Relaxed surfaces of NbTa2C2 (R-3m)

Miller indices refer to the conventional cell with roughly a = 3.1 Å, c = 22.4 Å. A slab's termination, or an adsorbate's site, needn't be the most stable one. Unless it was free, the lattice is the bulk crystal's, which may come from another functional.

A (0001) slab (4 C, 2 Nb and 4 Ta atoms), relaxed in RPBE:
10
Lattice="3.1685 0 0 -1.5842 2.744 0 0 0 27.4802" pbc="T T F"
Ta 0 0 7.52
C 1.584 0.915 8.62
Nb 0 1.829 9.982
C 0 0 11.331
Ta 1.584 0.915 12.522
Ta 0 1.829 14.958
C 0 0 16.149
Nb 1.584 0.915 17.498
C 0 1.829 18.86
Ta 0 0 19.96

A (0001) slab with H added as an adsorbate (16 C, 1 H, 8 Nb and 16 Ta atoms), relaxed in RPBE with the first 20 atoms held:
41
Lattice="6.3369 0 0 -3.1685 5.4879 0 0 0 27.4802" pbc="T T F"
Ta 0 0 6.27
Ta 3.168 0 6.27
Ta -1.584 2.744 6.27
Ta 1.584 2.744 6.27
C 1.584 0.915 7.37
C 4.753 0.915 7.37
C 0 3.659 7.37
C 3.168 3.659 7.37
Nb 0 1.829 8.732
Nb 3.168 1.829 8.732
Nb -1.584 4.573 8.732
Nb 1.584 4.573 8.732
C 0 0 10.081
C 3.168 0 10.081
C -1.584 2.744 10.081
C 1.584 2.744 10.081
Ta 1.584 0.915 11.272
Ta 4.753 0.915 11.272
Ta 0 3.659 11.272
Ta 3.168 3.659 11.272
Ta -0.002 1.828 13.714
Ta 3.166 1.828 13.712
Ta -1.587 4.572 13.712
Ta 1.582 4.572 13.712
C 1.583 2.743 14.908
C 4.749 2.743 14.908
C -0.003 5.486 14.908
C 3.166 5.485 14.908
Nb 1.575 0.916 16.263
Nb 4.755 0.916 16.263
Nb -0.003 3.65 16.263
Nb 3.165 3.657 16.254
C -0.004 1.827 17.585
C 3.165 1.824 17.625
C -1.586 4.573 17.625
C 1.578 4.573 17.625
Ta 6.333 0 18.732
Ta 1.579 2.741 18.732
Ta 4.751 2.741 18.732
Ta -0.004 5.486 18.736
H 3.165 3.657 19.74

A (0001) slab with H added as an adsorbate (16 C, 1 H, 8 Nb and 16 Ta atoms), relaxed in RPBE with the first 20 atoms held:
41
Lattice="6.3369 0 0 -3.1685 5.4879 0 0 0 27.4802" pbc="T T F"
Ta 0 0 6.27
Ta 3.168 0 6.27
Ta -1.584 2.744 6.27
Ta 1.584 2.744 6.27
C 1.584 0.915 7.37
C 4.753 0.915 7.37
C 0 3.659 7.37
C 3.168 3.659 7.37
Nb 0 1.829 8.732
Nb 3.168 1.829 8.732
Nb -1.584 4.573 8.732
Nb 1.584 4.573 8.732
C 0 0 10.081
C 3.168 0 10.081
C -1.584 2.744 10.081
C 1.584 2.744 10.081
Ta 1.584 0.915 11.272
Ta 4.753 0.915 11.272
Ta 0 3.659 11.272
Ta 3.168 3.659 11.272
Ta 0 1.829 13.713
Ta 3.168 1.832 13.712
Ta -1.587 4.572 13.712
Ta 1.587 4.572 13.712
C 0 0.002 14.91
C 3.168 0 14.896
C -1.582 2.743 14.91
C 1.582 2.743 14.91
Nb 1.597 0.907 16.257
Nb 4.739 0.907 16.257
Nb 0 3.674 16.257
Nb 3.168 3.659 16.261
C 0 1.829 17.55
C 3.168 1.821 17.636
C -1.577 4.577 17.636
C 1.577 4.577 17.636
Ta 0 0.025 18.741
Ta 3.168 0 18.737
Ta -1.563 2.732 18.741
Ta 1.563 2.732 18.741
H 0 1.829 19.899
